Relaxed structures from a DFT study of Bi substituting for Al at the Σ7 (321)[-111] symmetric tilt grain boundary in fcc Al; one Bi atom per 0.30 nm² of boundary, pulled along its normal at 0 K with the lateral lattice held, 52-site bicrystal 4.9 Å across at its narrowest with boundaries 14 Å apart

They can include metastable forms, forms that only their symmetry keeps from distorting, and reference structures, such as a clean host or a free molecule. Many lattices were held, and may come from another functional. Learned potentials proposed many of the starting structures, and made any amorphous part.

A periodic cell (52 Al atoms), relaxed in RPBE with the lattice held, which leaves a tensile stress of 7.5 GPa along z:
52
Lattice="4.6915 4.3885 0 -2.3458 4.3885 0 0 0 34.372" pbc="T T T"
Al 0.518 3.672 0.935
Al 2.595 6.583 1.047
Al 0.503 0.803 1.44
Al 2.959 4.062 2.662
Al 0.607 5.635 3.112
Al 0.526 2.764 3.765
Al -1.76 4.358 4.45
Al 2.871 5.906 5.032
Al 2.867 3.06 5.575
Al 0.537 4.623 6.239
Al 0.523 1.783 6.827
Al 2.857 7.733 7.467
Al 2.862 4.908 8.032
Al 0.49 6.481 8.662
Al 0.496 3.659 9.236
Al 0.487 0.836 9.889
Al 2.817 6.766 10.457
Al 2.824 3.946 11.118
Al 0.477 5.493 11.682
Al 0.438 2.662 12.266
Al -1.879 4.235 12.874
Al 2.772 5.79 13.567
Al 2.739 2.969 14.069
Al 0.475 1.76 15.253
Al 0.793 4.781 15.502
Al 2.84 7.681 15.836
Al 1.835 5.11 18.121
Al -0.241 2.198 18.235
Al 1.85 7.979 18.625
Al -0.606 4.72 19.847
Al 1.747 3.147 20.298
Al 1.827 6.018 20.951
Al 4.113 4.424 21.637
Al -0.518 2.876 22.217
Al -0.514 5.722 22.761
Al 1.816 4.159 23.425
Al 1.83 6.999 24.015
Al -0.504 1.049 24.652
Al -0.51 3.873 25.217
Al 1.862 2.301 25.848
Al 1.857 5.122 26.422
Al 1.865 7.945 27.077
Al -0.465 2.015 27.643
Al -0.472 4.835 28.303
Al 1.874 3.288 28.868
Al 1.914 6.119 29.453
Al 4.231 4.545 30.061
Al -0.42 2.99 30.755
Al -0.388 5.811 31.255
Al 1.876 7.018 32.438
Al 1.559 3.998 32.687
Al -0.489 1.098 33.021

A periodic cell (52 Al atoms), relaxed in RPBE with the lattice held, which leaves a tensile stress of 6.4 GPa along z:
52
Lattice="4.6915 4.3885 0 -2.3458 4.3885 0 0 0 35.2459" pbc="T T T"
Al 1.018 3.483 1.127
Al 3.303 6.196 1.267
Al -1.159 5.043 1.999
Al 3.588 3.736 2.849
Al 1.328 5.377 3.388
Al 1.203 2.575 4.148
Al -1.137 4.114 4.733
Al 3.522 5.668 5.289
Al 1.189 7.231 5.835
Al 1.183 4.413 6.481
Al 1.173 1.554 7.03
Al -1.178 3.123 7.685
Al 3.528 4.693 8.251
Al 1.138 6.264 8.83
Al 1.153 3.446 9.4
Al -1.199 5.013 10.055
Al 3.484 6.538 10.601
Al 3.474 3.719 11.243
Al 1.145 5.284 11.794
Al 1.109 2.45 12.359
Al -1.237 3.989 12.927
Al 3.334 5.595 13.704
Al 1.069 7.242 14.24
Al 1.153 1.487 15.084
Al 1.405 4.838 15.876
Al -0.984 3.084 15.976
Al 1.353 5.302 18.772
Al -0.939 2.621 18.88
Al 3.513 3.725 19.65
Al -1.247 5.055 20.496
Al 1.012 3.412 21.029
Al 1.135 6.205 21.8
Al 3.479 4.667 22.38
Al -1.178 3.113 22.938
Al 1.153 1.549 23.487
Al 1.161 4.367 24.13
Al 1.171 7.228 24.678
Al 3.522 5.66 25.334
Al -1.184 4.09 25.902
Al 1.207 2.518 26.48
Al 1.191 5.336 27.049
Al 3.543 3.768 27.702
Al -1.139 2.24 28.251
Al -1.13 5.059 28.894
Al 1.2 3.494 29.442
Al 1.235 6.327 30.003
Al 3.579 4.788 30.579
Al -0.991 3.191 31.347
Al 1.273 1.547 31.885
Al 1.203 7.275 32.733
Al 0.962 3.986 33.483
Al 3.361 5.697 33.616

A periodic cell (52 Al atoms), relaxed in RPBE with the lattice held, which leaves a tensile stress of 6.5 GPa along z:
52
Lattice="4.6915 4.3885 0 -2.3458 4.3885 0 0 0 36.1198" pbc="T T T"
Al 0.864 3.175 1.338
Al 3.089 6.023 1.427
Al -1.341 4.754 2.166
Al 3.394 3.495 3.007
Al 1.15 5.133 3.551
Al 1.025 2.312 4.319
Al -1.316 3.855 4.902
Al 3.342 5.405 5.447
Al 1.014 6.964 5.991
Al 1.006 4.146 6.653
Al 0.991 1.292 7.198
Al -1.357 2.867 7.855
Al 3.357 4.433 8.403
Al 0.944 6.007 8.982
Al 0.961 3.189 9.586
Al -1.359 4.758 10.287
Al 3.295 6.257 10.726
Al 3.284 3.431 11.336
Al 1.016 5.009 12.031
Al 0.867 2.165 12.592
Al -1.462 3.724 13.11
Al 0.787 7.122 14.235
Al 3.164 5.534 14.319
Al 1.142 1.114 15.323
Al 1.357 5.342 16.542
Al -0.603 2.967 16.565
Al 1.485 5.619 19.405
Al -0.737 2.766 19.493
Al 3.69 4.039 20.233
Al -1.042 5.293 21.074
Al 1.201 3.655 21.617
Al 1.327 6.476 22.385
Al 3.667 4.933 22.97
Al -0.989 3.383 23.514
Al 1.339 1.823 24.057
Al 1.347 4.642 24.721
Al 1.361 7.496 25.266
Al 3.711 5.921 25.921
Al -1.004 4.354 26.47
Al 1.409 2.779 27.05
Al 1.393 5.598 27.652
Al 3.714 4.028 28.351
Al -0.942 2.527 28.796
Al -0.93 5.352 29.404
Al 1.341 3.775 30.093
Al 1.484 6.618 30.655
Al 3.814 5.058 31.177
Al 1.561 1.673 32.301
Al -0.814 3.261 32.356
Al 1.215 7.669 33.389
Al 0.99 3.449 34.592
Al 2.971 5.822 34.615

A periodic cell (52 Al atoms), relaxed in RPBE with the lattice held, which leaves a tensile stress of 7.2 GPa along z:
52
Lattice="4.6915 4.3885 0 -2.3458 4.3885 0 0 0 33.9351" pbc="T T T"
Al 0.5 3.642 0.898
Al 2.584 6.577 1.071
Al 0.495 0.776 1.415
Al 2.935 4.022 2.599
Al 0.583 5.597 3.075
Al 0.5 2.727 3.706
Al -1.789 4.318 4.381
Al 2.854 5.872 4.957
Al 2.845 3.028 5.496
Al 0.514 4.593 6.147
Al 0.505 1.755 6.746
Al 2.836 7.706 7.371
Al 2.84 4.882 7.928
Al 0.478 6.457 8.561
Al 0.479 3.635 9.125
Al 0.47 0.813 9.764
Al 2.804 6.746 10.345
Al 2.811 3.928 10.988
Al 0.46 5.476 11.551
Al 0.427 2.653 12.13
Al -1.888 4.229 12.737
Al 2.763 5.782 13.401
Al 2.725 2.965 13.912
Al 0.458 1.755 15.093
Al 0.751 4.763 15.273
Al 2.816 7.669 15.646
Al 1.832 5.127 17.865
Al -0.251 2.192 18.036
Al 1.836 7.991 18.382
Al -0.604 4.747 19.566
Al 1.747 3.171 20.042
Al 1.83 6.041 20.674
Al 4.119 4.45 21.348
Al -0.523 2.896 21.924
Al -0.514 5.739 22.463
Al 1.816 4.174 23.115
Al 1.827 7.013 23.713
Al -0.505 1.063 24.338
Al -0.509 3.887 24.896
Al 1.854 2.312 25.529
Al 1.852 5.135 26.093
Al 1.861 7.957 26.732
Al -0.473 2.025 27.313
Al -0.48 4.842 27.955
Al 1.871 3.294 28.519
Al 1.904 6.117 29.098
Al 4.219 4.542 29.705
Al -0.432 2.988 30.369
Al -0.394 5.806 30.879
Al 1.872 7.016 32.062
Al 1.58 4.008 32.241
Al -0.485 1.103 32.614

A periodic cell (52 Al atoms), relaxed in RPBE with the lattice held, which leaves a tensile stress of 8.1 GPa along z:
52
Lattice="4.6915 4.3885 0 -2.3458 4.3885 0 0 0 33.7167" pbc="T T T"
Al 0.993 4.42 0.648
Al 2.924 7.288 0.864
Al 0.989 1.573 1.247
Al 3.397 4.709 2.387
Al 1.087 6.292 3.004
Al 1.017 3.449 3.631
Al -1.327 5.019 4.202
Al 3.352 6.581 4.867
Al 3.345 3.74 5.431
Al 0.989 5.288 6.081
Al 0.987 2.446 6.67
Al -1.376 4.006 7.315
Al 3.31 5.565 7.903
Al 0.944 7.126 8.517
Al 0.946 4.297 9.124
Al 0.939 1.467 9.766
Al -1.421 3.022 10.353
Al 3.252 4.586 10.982
Al 0.9 6.146 11.584
Al 0.889 3.31 12.197
Al -1.474 4.851 12.785
Al 3.218 6.412 13.432
Al 3.223 3.575 14.065
Al 0.867 5.14 14.636
Al 0.826 2.276 15.23
Al -1.475 3.846 15.99
Al 1.349 4.354 17.504
Al -0.58 1.491 17.721
Al 1.354 7.202 18.1
Al -1.055 4.067 19.245
Al 1.255 2.484 19.862
Al 1.326 5.329 20.486
Al 3.667 3.758 21.059
Al -1.009 2.196 21.723
Al -1.003 5.035 22.287
Al 1.355 3.487 22.938
Al 1.357 6.329 23.527
Al 3.72 4.769 24.175
Al -0.967 3.211 24.757
Al 1.4 1.652 25.37
Al 1.395 4.48 25.98
Al 1.405 7.309 26.622
Al 3.766 5.754 27.205
Al -0.909 4.188 27.841
Al 1.443 2.629 28.44
Al 1.457 5.465 29.051
Al 3.815 3.923 29.643
Al -0.875 2.362 30.292
Al -0.879 5.2 30.912
Al 1.474 3.635 31.496
Al 1.516 6.499 32.087
Al 3.817 4.93 32.851
